Relaxed structures: Ir(001) on CaZrO3(001) (orthorhombic perovskite structure)

The metal film is strained to fit the substrate, and the learned potential PET-MAD placed it. DFT then relaxed the substrate's upper half and the film's two nearest planes, with the rest of the film rigid.

The substrate's slab alone (8 Ca, 24 O and 8 Zr atoms), relaxed in r2SCAN+rVV10:
40
Lattice="5.7553 0 0 0 7.9908 0 0 0 28.5648" pbc="T T F"
O 4.909 0.064 5.5
O 4.909 3.932 5.5
O 2.657 5.993 5.687
Ca 0.3 5.993 6.01
Ca 0.242 1.998 6.229
O 2.628 1.997 6.313
Zr 3.162 4.067 6.335
Zr 3.163 7.918 6.335
O 1.221 4.354 7.431
O 1.222 7.632 7.431
O 3.927 4.357 8.133
O 3.927 7.628 8.133
O 5.479 1.998 8.465
Zr 0.063 0.003 9.065
Zr 0.062 3.992 9.065
Ca 2.573 5.993 9.084
Ca 3.201 1.997 9.221
O 0.223 5.993 9.666
O 1.729 0.461 10.206
O 1.729 3.535 10.206
O 4.596 0.498 10.775
O 4.596 3.496 10.774
O 3.119 5.993 11.332
Ca 0.329 1.998 11.775
Zr 2.949 0.008 11.929
Zr 2.949 3.987 11.929
Ca 5.46 5.993 11.925
O 2.605 1.998 12.541
O 1.059 4.358 12.864
O 1.059 7.627 12.864
O 4.114 4.352 13.559
O 4.114 7.634 13.559
O 5.518 1.998 14.689
Zr 0.298 4.066 14.662
Zr 0.298 7.919 14.662
Ca 3.133 1.997 14.77
Ca 3.19 5.993 14.979
O 5.546 5.993 15.306
O 2.046 0.061 15.495
O 2.046 3.934 15.495

The strained film alone (24 Ir atoms), relaxed in r2SCAN+rVV10:
24
Lattice="5.7553 0 0 0 7.9908 0 0 0 28.5648" pbc="T T F"
Ir 1.421 1.178 17.888
Ir 4.299 1.178 17.888
Ir 1.421 3.841 17.888
Ir 4.299 3.841 17.888
Ir 1.421 6.505 17.888
Ir 4.299 6.505 17.888
Ir 2.861 2.509 19.657
Ir 5.739 2.509 19.657
Ir 2.861 5.173 19.657
Ir 5.739 5.173 19.657
Ir 2.861 7.836 19.657
Ir 5.739 7.836 19.657
Ir 1.423 1.179 21.554
Ir 4.3 1.179 21.554
Ir 1.423 3.842 21.554
Ir 4.3 3.842 21.554
Ir 1.423 6.506 21.554
Ir 4.3 6.506 21.554
Ir 2.862 2.51 23.471
Ir 5.739 2.51 23.471
Ir 2.862 5.174 23.471
Ir 5.739 5.174 23.471
Ir 2.862 7.838 23.471
Ir 5.739 7.838 23.471
